Relaxed structures: P4/mmm MnPt(101) on P63/mmc Os(0001)

1 cell of MnPt(101) on 4 of Os(0001), with [11-1] along [11-20]; the film is strained by +2.4% and −3.4% in the plane and +0.6% along its normal. The learned potential PET-MAD placed the film on the substrate, for up to three pairs of terminations. DFT then relaxed up to 6 Å on each side of the interface, with the rest of the substrate held and the rest of the film rigid, and the same atoms of each slab alone.

The interface (12 Mn, 24 Os and 12 Pt atoms), relaxed in r2SCAN+rVV10:
48
Lattice="5.4569 0 0 -2.7285 4.7258 0 0 0 38.4" pbc="T T F"
Os 0.003 1.578 7.134
Os 2.732 1.578 7.134
Os -1.361 3.941 7.134
Os 1.368 3.941 7.134
Os 1.367 0.789 9.221
Os 4.096 0.789 9.221
Os 0.003 3.152 9.221
Os 2.731 3.152 9.221
Os 0.001 1.576 11.401
Os 2.729 1.576 11.401
Os -1.364 3.938 11.401
Os 1.365 3.938 11.401
Os 1.355 0.793 13.579
Os 4.078 0.796 13.578
Os -0.015 3.159 13.578
Os 2.719 3.156 13.579
Os -0.002 1.576 15.713
Os 2.736 1.57 15.727
Os -1.357 3.933 15.727
Os 1.362 3.939 15.713
Os 1.348 0.795 17.827
Os 4.106 0.778 17.806
Os 0.014 3.141 17.806
Os 2.712 3.158 17.827
Mn 2.736 1.568 20.044
Mn -1.357 3.931 20.044
Pt 0.014 1.564 20.101
Pt 1.378 3.927 20.101
Pt 2.599 0.07 22.299
Mn 5.331 0.068 22.309
Mn 1.238 2.431 22.309
Pt 3.963 2.433 22.299
Pt 1.111 0.929 24.537
Mn 3.841 0.928 24.53
Mn -0.251 3.291 24.53
Pt 2.475 3.292 24.537
Pt -0.373 1.786 26.771
Mn 2.355 1.786 26.771
Mn -1.737 4.149 26.771
Pt 0.991 4.149 26.771
Pt 2.185 0.309 29.018
Mn 4.914 0.309 29.018
Mn 0.821 2.672 29.018
Pt 3.55 2.672 29.018
Pt 0.651 1.194 31.264
Mn 3.38 1.194 31.264
Mn -0.713 3.557 31.264
Pt 2.015 3.557 31.264

The strained slab of P4/mmm MnPt(101) alone (12 Mn and 12 Pt atoms), relaxed in r2SCAN+rVV10:
24
Lattice="5.4569 0 0 -2.7285 4.7258 0 0 0 25.6" pbc="T T F"
Mn 2.701 1.585 7.153
Mn -1.392 3.948 7.153
Pt -0.003 1.571 7.272
Pt 1.362 3.933 7.272
Mn 5.226 0.127 9.434
Mn 1.134 2.49 9.434
Pt 2.482 0.136 9.462
Pt 3.846 2.499 9.462
Pt 1.029 0.975 11.699
Mn 3.761 0.973 11.682
Mn -0.331 3.336 11.682
Pt 2.393 3.338 11.699
Pt -0.446 1.827 13.923
Mn 2.282 1.827 13.923
Mn -1.811 4.19 13.923
Pt 0.918 4.19 13.923
Pt 2.112 0.35 16.17
Mn 4.84 0.35 16.17
Mn 0.748 2.713 16.17
Pt 3.476 2.713 16.17
Pt 0.578 1.235 18.417
Mn 3.306 1.235 18.417
Mn -0.786 3.598 18.417
Pt 1.942 3.598 18.417
